Relaxed structures from a DFT study of NH2NH adsorbed on Ru(0001) precovered with 0.6 cymene per nm²

They can include metastable forms and reference structures, such as a clean host or a free molecule. Learned potentials proposed many of the starting structures, and made any amorphous part.

A slab (C10H17N2Ru100), relaxed in rev-vdW-DF2 with the first 50 atoms held:
129
Lattice="13.5531 0 0 -6.7765 11.7373 0 0 0 25" pbc="T T F"
Ru 0 1.565 6
Ru 2.711 1.565 6
Ru 5.421 1.565 6
Ru 8.132 1.565 6
Ru 10.842 1.565 6
Ru -1.355 3.912 6
Ru 1.355 3.912 6
Ru 4.066 3.912 6
Ru 6.777 3.912 6
Ru 9.487 3.912 6
Ru -2.711 6.26 6
Ru 0 6.26 6
Ru 2.711 6.26 6
Ru 5.421 6.26 6
Ru 8.132 6.26 6
Ru -4.066 8.607 6
Ru -1.355 8.607 6
Ru 1.355 8.607 6
Ru 4.066 8.607 6
Ru 6.776 8.607 6
Ru -5.421 10.955 6
Ru -2.711 10.955 6
Ru 0 10.955 6
Ru 2.711 10.955 6
Ru 5.421 10.955 6
Ru 1.355 0.782 8.138
Ru 4.066 0.782 8.138
Ru 6.777 0.782 8.138
Ru 9.487 0.782 8.138
Ru 12.198 0.782 8.138
Ru 0 3.13 8.138
Ru 2.711 3.13 8.138
Ru 5.421 3.13 8.138
Ru 8.132 3.13 8.138
Ru 10.843 3.13 8.138
Ru -1.355 5.477 8.138
Ru 1.355 5.477 8.138
Ru 4.066 5.477 8.138
Ru 6.777 5.477 8.138
Ru 9.487 5.477 8.138
Ru -2.711 7.825 8.138
Ru 0 7.825 8.138
Ru 2.711 7.825 8.138
Ru 5.421 7.825 8.138
Ru 8.132 7.825 8.138
Ru -4.066 10.172 8.138
Ru -1.355 10.172 8.138
Ru 1.355 10.172 8.138
Ru 4.066 10.172 8.138
Ru 6.777 10.172 8.138
Ru 0 1.565 10.274
Ru 2.71 1.562 10.28
Ru 5.42 1.561 10.266
Ru 8.128 1.565 10.271
Ru 10.84 1.564 10.267
Ru -1.353 3.916 10.275
Ru 1.356 3.915 10.252
Ru 4.057 3.913 10.286
Ru 6.774 3.907 10.277
Ru 9.486 3.909 10.277
Ru -2.709 6.258 10.276
Ru 0.001 6.255 10.277
Ru 2.708 6.255 10.275
Ru 5.415 6.261 10.28
Ru 8.134 6.252 10.273
Ru -4.057 8.608 10.274
Ru -1.35 8.605 10.283
Ru 1.35 8.61 10.268
Ru 4.068 8.605 10.277
Ru 6.772 8.608 10.254
Ru -5.427 10.95 10.283
Ru -2.708 10.957 10.274
Ru 0.001 10.958 10.27
Ru 2.7 10.96 10.268
Ru 5.423 10.96 10.275
Ru 4.1 0.76 12.334
Ru 6.772 0.786 12.339
Ru 9.491 0.786 12.342
Ru 12.16 0.772 12.329
Ru 5.448 3.124 12.335
Ru 8.13 3.136 12.343
Ru 10.805 3.11 12.328
Ru 6.774 5.429 12.328
Ru 4.109 5.508 12.349
Ru 9.501 5.46 12.336
Ru -2.693 7.823 12.336
Ru -0.01 7.868 12.337
Ru 2.711 7.869 12.331
Ru -4.015 10.181 12.326
Ru -1.365 10.175 12.344
Ru 1.349 10.183 12.335
Ru 4.017 10.212 12.316
Ru 1.348 0.72 12.35
Ru -0.021 3.113 12.357
Ru 2.73 3.116 12.38
Ru -1.399 5.497 12.359
Ru 1.373 5.534 12.444
Ru 5.418 7.848 12.391
Ru 8.168 7.801 12.355
Ru 6.746 10.155 12.39
N 6.301 8.875 14.017
C 0.063 4.713 14.363
N 7.514 8.168 14.391
H 1.025 0.489 14.483
C 0.15 3.266 14.501
C 2.498 4.913 14.467
C 1.452 2.654 14.609
C 2.626 3.464 14.55
H -0.922 5.156 14.609
C 1.218 5.568 14.584
H 2.849 7.842 14.566
H 3.394 5.488 14.743
H 0.286 7.489 14.768
H 5.77 9.181 14.842
H -0.703 2.741 14.941
H 7.302 7.308 14.915
H 8.156 8.774 14.92
H 3.556 3.061 14.962
C 1.55 1.249 15.127
H 2.591 0.925 15.248
C 1.018 6.875 15.347
C 2.292 7.692 15.521
H 2.057 8.696 15.901
H 1.021 1.169 16.095
H 2.99 7.205 16.221
H -0.583 6.102 16.642
C 0.394 6.599 16.726
H 1.056 5.955 17.327
H 0.247 7.543 17.272

A slab (C10H17N2Ru100), relaxed in rev-vdW-DF2 with the first 50 atoms held:
129
Lattice="13.5531 0 0 -6.7765 11.7373 0 0 0 25" pbc="T T F"
Ru 0 1.565 6
Ru 2.711 1.565 6
Ru 5.421 1.565 6
Ru 8.132 1.565 6
Ru 10.842 1.565 6
Ru -1.355 3.912 6
Ru 1.355 3.912 6
Ru 4.066 3.912 6
Ru 6.777 3.912 6
Ru 9.487 3.912 6
Ru -2.711 6.26 6
Ru 0 6.26 6
Ru 2.711 6.26 6
Ru 5.421 6.26 6
Ru 8.132 6.26 6
Ru -4.066 8.607 6
Ru -1.355 8.607 6
Ru 1.355 8.607 6
Ru 4.066 8.607 6
Ru 6.776 8.607 6
Ru -5.421 10.955 6
Ru -2.711 10.955 6
Ru 0 10.955 6
Ru 2.711 10.955 6
Ru 5.421 10.955 6
Ru 1.355 0.782 8.138
Ru 4.066 0.782 8.138
Ru 6.777 0.782 8.138
Ru 9.487 0.782 8.138
Ru 12.198 0.782 8.138
Ru 0 3.13 8.138
Ru 2.711 3.13 8.138
Ru 5.421 3.13 8.138
Ru 8.132 3.13 8.138
Ru 10.843 3.13 8.138
Ru -1.355 5.477 8.138
Ru 1.355 5.477 8.138
Ru 4.066 5.477 8.138
Ru 6.777 5.477 8.138
Ru 9.487 5.477 8.138
Ru -2.711 7.825 8.138
Ru 0 7.825 8.138
Ru 2.711 7.825 8.138
Ru 5.421 7.825 8.138
Ru 8.132 7.825 8.138
Ru -4.066 10.172 8.138
Ru -1.355 10.172 8.138
Ru 1.355 10.172 8.138
Ru 4.066 10.172 8.138
Ru 6.777 10.172 8.138
Ru 0.003 1.568 10.273
Ru 2.705 1.566 10.281
Ru 5.421 1.565 10.263
Ru 8.128 1.563 10.27
Ru 10.837 1.569 10.269
Ru -1.357 3.91 10.28
Ru 1.352 3.914 10.251
Ru 4.062 3.917 10.28
Ru 6.774 3.906 10.278
Ru 9.488 3.911 10.275
Ru -2.713 6.261 10.277
Ru 0.001 6.263 10.28
Ru 2.709 6.255 10.273
Ru 5.414 6.265 10.281
Ru 8.133 6.253 10.275
Ru -4.059 8.61 10.274
Ru -1.354 8.607 10.274
Ru 1.349 8.611 10.269
Ru 4.063 8.603 10.277
Ru 6.771 8.61 10.252
Ru -5.429 10.958 10.281
Ru -2.707 10.961 10.278
Ru 0 10.959 10.27
Ru 2.7 10.961 10.272
Ru 5.424 10.959 10.277
Ru 4.091 0.753 12.332
Ru 6.777 0.782 12.337
Ru 9.488 0.788 12.343
Ru 12.167 0.766 12.332
Ru 5.461 3.122 12.332
Ru 8.133 3.138 12.344
Ru 10.802 3.101 12.329
Ru 6.779 5.428 12.329
Ru 9.474 5.464 12.333
Ru -2.707 7.844 12.332
Ru 0.005 7.875 12.329
Ru 2.71 7.859 12.332
Ru -4.023 10.195 12.329
Ru -1.362 10.168 12.344
Ru 1.351 10.169 12.343
Ru 4.012 10.204 12.32
Ru 1.346 0.723 12.356
Ru -0.029 3.109 12.367
Ru 2.749 3.108 12.401
Ru -1.396 5.501 12.367
Ru 1.36 5.514 12.368
Ru 4.114 5.513 12.356
Ru 5.402 7.847 12.397
Ru 8.169 7.804 12.356
Ru 6.748 10.178 12.397
N 6.295 8.885 14.007
H -1.777 5.715 14.204
C 1.418 2.462 14.413
C 2.663 4.563 14.416
N 7.508 8.184 14.387
C 2.696 3.125 14.546
C 0.164 3.184 14.526
C 1.427 5.315 14.53
C 0.164 4.625 14.603
H 1.387 1.393 14.686
H 3.585 5.104 14.689
H 5.761 9.193 14.829
H -0.681 2.631 14.935
H 1.506 6.323 14.935
H 7.296 7.325 14.914
H 8.146 8.796 14.915
H 3.888 1.384 15.039
H 4.793 2.919 15.051
C -1.081 5.362 15.071
H -0.246 7.393 15.15
C 3.82 2.456 15.293
H 11.121 3.643 15.293
C -0.789 6.68 15.791
C -2.045 4.488 15.882
H -1.737 7.163 16.068
H -2.914 5.09 16.185
H 3.66 2.542 16.384
H -0.204 6.505 16.709
H -1.552 4.101 16.788

A slab (C10H17N2Ru100), relaxed in rev-vdW-DF2 with the first 50 atoms held:
129
Lattice="13.5531 0 0 -6.7765 11.7373 0 0 0 25" pbc="T T F"
Ru 0 1.565 6
Ru 2.711 1.565 6
Ru 5.421 1.565 6
Ru 8.132 1.565 6
Ru 10.842 1.565 6
Ru -1.355 3.912 6
Ru 1.355 3.912 6
Ru 4.066 3.912 6
Ru 6.777 3.912 6
Ru 9.487 3.912 6
Ru -2.711 6.26 6
Ru 0 6.26 6
Ru 2.711 6.26 6
Ru 5.421 6.26 6
Ru 8.132 6.26 6
Ru -4.066 8.607 6
Ru -1.355 8.607 6
Ru 1.355 8.607 6
Ru 4.066 8.607 6
Ru 6.776 8.607 6
Ru -5.421 10.955 6
Ru -2.711 10.955 6
Ru 0 10.955 6
Ru 2.711 10.955 6
Ru 5.421 10.955 6
Ru 1.355 0.782 8.138
Ru 4.066 0.782 8.138
Ru 6.777 0.782 8.138
Ru 9.487 0.782 8.138
Ru 12.198 0.782 8.138
Ru 0 3.13 8.138
Ru 2.711 3.13 8.138
Ru 5.421 3.13 8.138
Ru 8.132 3.13 8.138
Ru 10.843 3.13 8.138
Ru -1.355 5.477 8.138
Ru 1.355 5.477 8.138
Ru 4.066 5.477 8.138
Ru 6.777 5.477 8.138
Ru 9.487 5.477 8.138
Ru -2.711 7.825 8.138
Ru 0 7.825 8.138
Ru 2.711 7.825 8.138
Ru 5.421 7.825 8.138
Ru 8.132 7.825 8.138
Ru -4.066 10.172 8.138
Ru -1.355 10.172 8.138
Ru 1.355 10.172 8.138
Ru 4.066 10.172 8.138
Ru 6.777 10.172 8.138
Ru -0.002 1.562 10.272
Ru 2.707 1.565 10.28
Ru 5.422 1.563 10.265
Ru 8.129 1.565 10.271
Ru 10.842 1.563 10.268
Ru -1.348 3.912 10.283
Ru 1.352 3.915 10.254
Ru 4.062 3.917 10.278
Ru 6.777 3.907 10.275
Ru 9.489 3.909 10.279
Ru -2.708 6.257 10.275
Ru 0 6.256 10.279
Ru 2.707 6.252 10.274
Ru 5.415 6.263 10.281
Ru 8.133 6.252 10.274
Ru -4.058 8.607 10.273
Ru -1.357 8.61 10.277
Ru 1.354 8.61 10.268
Ru 4.061 8.599 10.282
Ru 6.771 8.608 10.253
Ru -5.427 10.95 10.281
Ru -2.706 10.958 10.275
Ru 0 10.958 10.268
Ru 2.7 10.96 10.271
Ru 5.424 10.959 10.275
Ru 1.349 0.719 12.345
Ru 4.093 0.764 12.331
Ru 6.771 0.783 12.339
Ru 9.49 0.788 12.342
Ru 12.158 0.771 12.332
Ru 5.456 3.119 12.332
Ru 8.131 3.136 12.343
Ru 10.814 3.114 12.332
Ru 6.775 5.428 12.328
Ru 9.503 5.46 12.336
Ru -2.702 7.826 12.333
Ru -0.008 7.874 12.331
Ru 2.717 7.863 12.337
Ru -4.017 10.184 12.325
Ru -1.368 10.181 12.34
Ru 1.357 10.184 12.335
Ru 4.016 10.208 12.32
Ru -0.017 3.109 12.392
Ru 2.727 3.114 12.354
Ru -1.393 5.501 12.351
Ru 1.34 5.534 12.442
Ru 4.115 5.505 12.357
Ru 5.405 7.846 12.399
Ru 8.169 7.801 12.354
Ru 6.748 10.155 12.387
N 6.303 8.877 14.015
C 2.619 4.703 14.371
N 7.514 8.169 14.389
C 2.514 3.257 14.499
C 0.187 4.939 14.46
H 1.668 0.515 14.574
C 1.2 2.665 14.611
C 0.041 3.493 14.557
H 3.61 5.132 14.613
C 1.478 5.575 14.583
H -0.128 7.872 14.56
H -0.702 5.528 14.733
H 2.427 7.488 14.755
H 5.77 9.18 14.839
H 3.357 2.72 14.944
H 7.301 7.308 14.912
H 8.157 8.773 14.92
H -0.897 3.105 14.965
H 0.046 0.935 15.225
C 1.089 1.272 15.163
C 1.692 6.883 15.34
C 0.428 7.713 15.513
H 0.67 8.715 15.894
H 1.544 1.239 16.171
H -0.28 7.234 16.21
H 3.289 6.097 16.633
C 2.318 6.606 16.718
H 1.652 5.97 17.323
H 2.474 7.55 17.262

A slab (C10H17N2Ru100), relaxed in rev-vdW-DF2 with the first 50 atoms held:
129
Lattice="13.5531 0 0 -6.7765 11.7373 0 0 0 25" pbc="T T F"
Ru 0 1.565 6
Ru 2.711 1.565 6
Ru 5.421 1.565 6
Ru 8.132 1.565 6
Ru 10.842 1.565 6
Ru -1.355 3.912 6
Ru 1.355 3.912 6
Ru 4.066 3.912 6
Ru 6.777 3.912 6
Ru 9.487 3.912 6
Ru -2.711 6.26 6
Ru 0 6.26 6
Ru 2.711 6.26 6
Ru 5.421 6.26 6
Ru 8.132 6.26 6
Ru -4.066 8.607 6
Ru -1.355 8.607 6
Ru 1.355 8.607 6
Ru 4.066 8.607 6
Ru 6.776 8.607 6
Ru -5.421 10.955 6
Ru -2.711 10.955 6
Ru 0 10.955 6
Ru 2.711 10.955 6
Ru 5.421 10.955 6
Ru 1.355 0.782 8.138
Ru 4.066 0.782 8.138
Ru 6.777 0.782 8.138
Ru 9.487 0.782 8.138
Ru 12.198 0.782 8.138
Ru 0 3.13 8.138
Ru 2.711 3.13 8.138
Ru 5.421 3.13 8.138
Ru 8.132 3.13 8.138
Ru 10.843 3.13 8.138
Ru -1.355 5.477 8.138
Ru 1.355 5.477 8.138
Ru 4.066 5.477 8.138
Ru 6.777 5.477 8.138
Ru 9.487 5.477 8.138
Ru -2.711 7.825 8.138
Ru 0 7.825 8.138
Ru 2.711 7.825 8.138
Ru 5.421 7.825 8.138
Ru 8.132 7.825 8.138
Ru -4.066 10.172 8.138
Ru -1.355 10.172 8.138
Ru 1.355 10.172 8.138
Ru 4.066 10.172 8.138
Ru 6.777 10.172 8.138
Ru -0.001 1.556 10.282
Ru 2.71 1.558 10.28
Ru 5.42 1.558 10.252
Ru 8.132 1.556 10.278
Ru 10.841 1.56 10.284
Ru -1.355 3.914 10.266
Ru 1.346 3.911 10.281
Ru 4.06 3.917 10.274
Ru 6.78 3.916 10.274
Ru 9.486 3.916 10.274
Ru -2.707 6.258 10.268
Ru -0.004 6.258 10.27
Ru 2.71 6.262 10.276
Ru 5.421 6.257 10.277
Ru 8.134 6.262 10.277
Ru -4.066 8.604 10.268
Ru -1.355 8.598 10.272
Ru 1.356 8.602 10.269
Ru 4.065 8.603 10.277
Ru 6.774 8.606 10.279
Ru -5.424 10.957 10.269
Ru -2.714 10.956 10.277
Ru 0.006 10.955 10.278
Ru 2.718 10.954 10.278
Ru 5.419 10.956 10.254
Ru 9.432 0.802 12.35
Ru 0.017 3.165 12.338
Ru 2.67 3.152 12.327
Ru 8.163 3.154 12.325
Ru 10.827 3.168 12.334
Ru -1.35 5.486 12.333
Ru 1.366 5.474 12.342
Ru 4.049 5.476 12.332
Ru 6.797 5.476 12.333
Ru 9.477 5.481 12.339
Ru -2.717 7.82 12.342
Ru 0.007 7.823 12.343
Ru 2.665 7.807 12.33
Ru 8.173 7.807 12.328
Ru -1.353 10.11 12.322
Ru -4.031 10.151 12.33
Ru 1.335 10.156 12.334
Ru 1.415 0.796 12.357
Ru 4.078 0.757 12.399
Ru 6.77 0.759 12.396
Ru 12.184 0.834 12.433
Ru 5.419 3.168 12.355
Ru 5.426 7.77 12.356
Ru 4.046 10.156 12.386
Ru 6.801 10.156 12.356
N 5.426 1.01 14.009
N 5.424 2.412 14.388
C 6.706 11.727 14.371
C 11.05 0.215 14.472
H 5.712 7.506 14.454
C 6.606 10.281 14.496
H 0.918 0.422 14.616
C 12.337 0.857 14.58
H 10.725 3.149 14.555
C 5.294 9.681 14.59
C 4.131 10.507 14.552
H 10.16 0.801 14.746
H 5.427 0.394 14.831
H -0.265 2.772 14.75
H 4.576 2.657 14.917
H 6.274 2.66 14.913
H 7.45 9.743 14.938
H 3.197 10.11 14.959
C 5.186 8.272 15.096
H 4.144 7.951 15.217
C -1.002 2.167 15.335
C 11.287 2.999 15.506
H -2.021 4.005 15.877
H 5.716 8.178 16.061
H 10.584 2.527 16.212
H 0.594 1.383 16.63
C -0.376 1.893 16.713
H 12.509 1.261 17.32
H -0.217 2.839 17.252
